Relaxed structures from a DFT study of CH2N adsorbed on Ru(10-11)

They can include metastable forms and reference structures, such as a clean host or a free molecule. Learned potentials proposed many of the starting structures, and made any amorphous part.

A slab (CH2NRu56), relaxed in rev-vdW-DF2 with the first 28 atoms held:
60
Lattice="9.7555 0 0 -4.8777 9.4871 0 0 0 22.5" pbc="T T F"
Ru 3.493 0 6
Ru 8.371 1.355 6
Ru 3.493 2.711 6
Ru -1.385 4.066 6
Ru 3.493 5.421 6
Ru -1.385 6.777 6
Ru 3.493 8.132 6
Ru 0.866 0 6.343
Ru 5.743 1.355 6.343
Ru 0.866 2.711 6.343
Ru 5.744 4.066 6.343
Ru 0.866 5.421 6.343
Ru 5.744 6.777 6.343
Ru 0.866 8.132 6.343
Ru 7.241 0 8.058
Ru 2.363 1.355 8.058
Ru 7.241 2.711 8.058
Ru 2.363 4.066 8.058
Ru -2.515 5.421 8.058
Ru 2.363 6.777 8.058
Ru -2.515 8.132 8.058
Ru 4.614 0 8.401
Ru -0.264 1.355 8.401
Ru 4.614 2.711 8.401
Ru -0.264 4.066 8.401
Ru 4.614 5.421 8.401
Ru -0.264 6.777 8.401
Ru 4.614 8.132 8.401
Ru 1.226 0.011 10.148
Ru 1.219 2.714 10.149
Ru 6.099 6.791 10.149
Ru 6.099 1.374 10.156
Ru 6.103 4.073 10.15
Ru 1.224 5.43 10.153
Ru 1.236 8.124 10.157
Ru 8.346 0.002 10.478
Ru 3.498 1.354 10.491
Ru 8.354 2.723 10.48
Ru 3.469 4.077 10.491
Ru -1.409 5.424 10.488
Ru 3.49 6.761 10.459
Ru -1.387 8.147 10.484
Ru 0.128 1.367 12.145
Ru 4.985 2.765 12.146
Ru 0.144 4.064 12.144
Ru 5.009 5.445 12.144
Ru 0.105 6.746 12.14
Ru 4.986 8.136 12.136
Ru 5.011 0.021 12.182
Ru 2.335 0.004 12.418
Ru 2.342 2.703 12.425
Ru 7.219 4.097 12.422
Ru 2.343 5.439 12.43
Ru -2.535 6.798 12.423
Ru 7.279 1.429 12.523
Ru 2.352 8.096 12.496
N 1.465 9.44 13.688
C 6.713 0.872 14.617
H 5.941 1.513 15.055
H 7.601 0.666 15.225

A slab (CH2NRu56), relaxed in rev-vdW-DF2 with the first 28 atoms held:
60
Lattice="9.7555 0 0 -4.8777 9.4871 0 0 0 22.5" pbc="T T F"
Ru 3.493 0 6
Ru 8.371 1.355 6
Ru 3.493 2.711 6
Ru -1.385 4.066 6
Ru 3.493 5.421 6
Ru -1.385 6.777 6
Ru 3.493 8.132 6
Ru 0.866 0 6.343
Ru 5.743 1.355 6.343
Ru 0.866 2.711 6.343
Ru 5.744 4.066 6.343
Ru 0.866 5.421 6.343
Ru 5.744 6.777 6.343
Ru 0.866 8.132 6.343
Ru 7.241 0 8.058
Ru 2.363 1.355 8.058
Ru 7.241 2.711 8.058
Ru 2.363 4.066 8.058
Ru -2.515 5.421 8.058
Ru 2.363 6.777 8.058
Ru -2.515 8.132 8.058
Ru 4.614 0 8.401
Ru -0.264 1.355 8.401
Ru 4.614 2.711 8.401
Ru -0.264 4.066 8.401
Ru 4.614 5.421 8.401
Ru -0.264 6.777 8.401
Ru 4.614 8.132 8.401
Ru 6.1 1.362 10.145
Ru 1.246 2.727 10.164
Ru 6.1 4.07 10.15
Ru 1.22 5.424 10.153
Ru 6.099 6.788 10.155
Ru 1.221 8.146 10.15
Ru -3.633 9.485 10.161
Ru 8.373 0.016 10.497
Ru 3.473 1.359 10.469
Ru -1.384 2.706 10.495
Ru 3.488 4.092 10.458
Ru -1.41 5.429 10.486
Ru 3.465 6.78 10.485
Ru -1.389 8.116 10.46
Ru 4.995 2.732 12.139
Ru 0.106 4.104 12.143
Ru 5.007 5.422 12.144
Ru 0.131 6.792 12.145
Ru 4.986 8.106 12.142
Ru 0.114 9.482 12.139
Ru 0.076 1.364 12.218
Ru 7.186 1.362 12.417
Ru 7.212 4.074 12.425
Ru 2.336 5.415 12.421
Ru -2.541 6.791 12.426
Ru 2.338 8.138 12.426
Ru 2.37 2.748 12.499
Ru -2.513 9.459 12.496
N 1.562 1.362 13.708
C 0.409 1.369 14.433
H 0.091 0.436 14.911
H 0.102 2.305 14.912

A slab (CH2NRu56), relaxed in rev-vdW-DF2 with the first 28 atoms held:
60
Lattice="9.7555 0 0 -4.8777 9.4871 0 0 0 22.5" pbc="T T F"
Ru 3.493 0 6
Ru 8.371 1.355 6
Ru 3.493 2.711 6
Ru -1.385 4.066 6
Ru 3.493 5.421 6
Ru -1.385 6.777 6
Ru 3.493 8.132 6
Ru 0.866 0 6.343
Ru 5.743 1.355 6.343
Ru 0.866 2.711 6.343
Ru 5.744 4.066 6.343
Ru 0.866 5.421 6.343
Ru 5.744 6.777 6.343
Ru 0.866 8.132 6.343
Ru 7.241 0 8.058
Ru 2.363 1.355 8.058
Ru 7.241 2.711 8.058
Ru 2.363 4.066 8.058
Ru -2.515 5.421 8.058
Ru 2.363 6.777 8.058
Ru -2.515 8.132 8.058
Ru 4.614 0 8.401
Ru -0.264 1.355 8.401
Ru 4.614 2.711 8.401
Ru -0.264 4.066 8.401
Ru 4.614 5.421 8.401
Ru -0.264 6.777 8.401
Ru 4.614 8.132 8.401
Ru 1.225 0.004 10.148
Ru 6.104 1.364 10.142
Ru 6.092 4.077 10.148
Ru 6.104 6.783 10.149
Ru 1.234 8.143 10.143
Ru 1.209 2.714 10.152
Ru 1.221 5.428 10.159
Ru 8.341 0.013 10.472
Ru 3.48 1.351 10.488
Ru 8.353 2.719 10.492
Ru 3.469 4.067 10.489
Ru -1.394 5.435 10.491
Ru 3.463 6.779 10.478
Ru -1.396 8.137 10.504
Ru 0.126 1.348 12.147
Ru 5.007 2.716 12.142
Ru 0.126 4.057 12.149
Ru 4.997 5.427 12.147
Ru 4.994 8.138 12.139
Ru 5 0.053 12.203
Ru 0.107 6.734 12.217
Ru 2.319 0.003 12.424
Ru 7.25 1.429 12.426
Ru 2.335 2.701 12.427
Ru 7.204 4.08 12.424
Ru 2.379 5.358 12.43
Ru -2.566 6.774 12.43
Ru 2.402 8.141 12.473
N 0.73 8.211 13.584
C 0.121 7.288 14.377
H -0.864 7.54 14.79
H 0.747 6.615 14.974

A slab (CH2NRu56), relaxed in rev-vdW-DF2 with the first 28 atoms held:
60
Lattice="9.7555 0 0 -4.8777 9.4871 0 0 0 22.5" pbc="T T F"
Ru 3.493 0 6
Ru 8.371 1.355 6
Ru 3.493 2.711 6
Ru -1.385 4.066 6
Ru 3.493 5.421 6
Ru -1.385 6.777 6
Ru 3.493 8.132 6
Ru 0.866 0 6.343
Ru 5.743 1.355 6.343
Ru 0.866 2.711 6.343
Ru 5.744 4.066 6.343
Ru 0.866 5.421 6.343
Ru 5.744 6.777 6.343
Ru 0.866 8.132 6.343
Ru 7.241 0 8.058
Ru 2.363 1.355 8.058
Ru 7.241 2.711 8.058
Ru 2.363 4.066 8.058
Ru -2.515 5.421 8.058
Ru 2.363 6.777 8.058
Ru -2.515 8.132 8.058
Ru 4.614 0 8.401
Ru -0.264 1.355 8.401
Ru 4.614 2.711 8.401
Ru -0.264 4.066 8.401
Ru 4.614 5.421 8.401
Ru -0.264 6.777 8.401
Ru 4.614 8.132 8.401
Ru 6.101 4.073 10.134
Ru 6.093 6.783 10.143
Ru 1.22 8.137 10.143
Ru 1.216 0.005 10.157
Ru 6.095 1.362 10.15
Ru 1.227 2.719 10.155
Ru 1.232 5.427 10.152
Ru -1.406 5.421 10.443
Ru 8.346 0.006 10.489
Ru 3.468 1.36 10.494
Ru -1.397 2.718 10.489
Ru 3.467 4.06 10.476
Ru 3.47 6.782 10.486
Ru -1.412 8.133 10.488
Ru 5.005 0.01 12.142
Ru 0.135 1.35 12.146
Ru 5.02 2.721 12.143
Ru 4.995 5.423 12.133
Ru 0.132 4.078 12.223
Ru 0.104 6.783 12.168
Ru 5.019 8.123 12.152
Ru 2.335 0.001 12.427
Ru 7.213 1.359 12.422
Ru 2.367 2.696 12.444
Ru 2.4 5.44 12.44
Ru 2.327 8.136 12.422
Ru 7.207 4.061 12.455
Ru -2.531 6.803 12.495
N -1.085 5.36 13.329
C -0.324 4.708 14.293
H 0.432 5.295 14.827
H -0.799 3.904 14.868

A slab (CH2NRu56), relaxed in rev-vdW-DF2 with the first 28 atoms held:
60
Lattice="9.7555 0 0 -4.8777 9.4871 0 0 0 22.5" pbc="T T F"
Ru 3.493 0 6
Ru 8.371 1.355 6
Ru 3.493 2.711 6
Ru -1.385 4.066 6
Ru 3.493 5.421 6
Ru -1.385 6.777 6
Ru 3.493 8.132 6
Ru 0.866 0 6.343
Ru 5.743 1.355 6.343
Ru 0.866 2.711 6.343
Ru 5.744 4.066 6.343
Ru 0.866 5.421 6.343
Ru 5.744 6.777 6.343
Ru 0.866 8.132 6.343
Ru 7.241 0 8.058
Ru 2.363 1.355 8.058
Ru 7.241 2.711 8.058
Ru 2.363 4.066 8.058
Ru -2.515 5.421 8.058
Ru 2.363 6.777 8.058
Ru -2.515 8.132 8.058
Ru 4.614 0 8.401
Ru -0.264 1.355 8.401
Ru 4.614 2.711 8.401
Ru -0.264 4.066 8.401
Ru 4.614 5.421 8.401
Ru -0.264 6.777 8.401
Ru 4.614 8.132 8.401
Ru 6.112 6.783 10.133
Ru 1.225 0.002 10.163
Ru 6.111 1.358 10.155
Ru 1.222 2.716 10.156
Ru 6.095 4.075 10.15
Ru 1.22 5.428 10.155
Ru 1.231 8.144 10.156
Ru 8.36 0 10.487
Ru 3.479 1.37 10.471
Ru 8.348 2.704 10.501
Ru 3.47 4.077 10.484
Ru -1.401 5.418 10.486
Ru 3.47 6.798 10.502
Ru -1.402 8.129 10.469
Ru 4.977 0.008 12.115
Ru 5.014 2.723 12.135
Ru 0.129 4.069 12.142
Ru 5.003 5.442 12.138
Ru 0.139 6.779 12.137
Ru 0.179 1.364 12.193
Ru 5.041 8.158 12.21
Ru 2.416 0.005 12.435
Ru 2.372 2.732 12.434
Ru 7.208 4.089 12.423
Ru 2.336 5.41 12.429
Ru -2.525 6.781 12.419
Ru 7.235 1.435 12.5
Ru 2.349 8.066 12.507
N 7.866 0.009 13.687
C 4.368 9.448 13.906
H -0.046 0.967 14.202
H 4.727 8.714 14.651
